Relaxed crystal structures

CdZnSeS (R3m), relaxed in r2SCAN:
{"group": "R3m", "cell": {"a": 4.045, "c": 20.293}, "sites": [["Cd", "3a", 0, 0, 0], ["Zn", "3a", 0, 0, 0.4908], ["Se", "3a", 0, 0, 0.6111], ["S", "3a", 0, 0, 0.1246]]}

HgZnSeS (R3m), relaxed in r2SCAN:
{"group": "R3m", "cell": {"a": 4.091, "c": 20.106}, "sites": [["Hg", "3a", 0, 0, 0], ["Zn", "3a", 0, 0, 0.4969], ["Se", "3a", 0, 0, 0.8686], ["S", "3a", 0, 0, 0.3817]]}
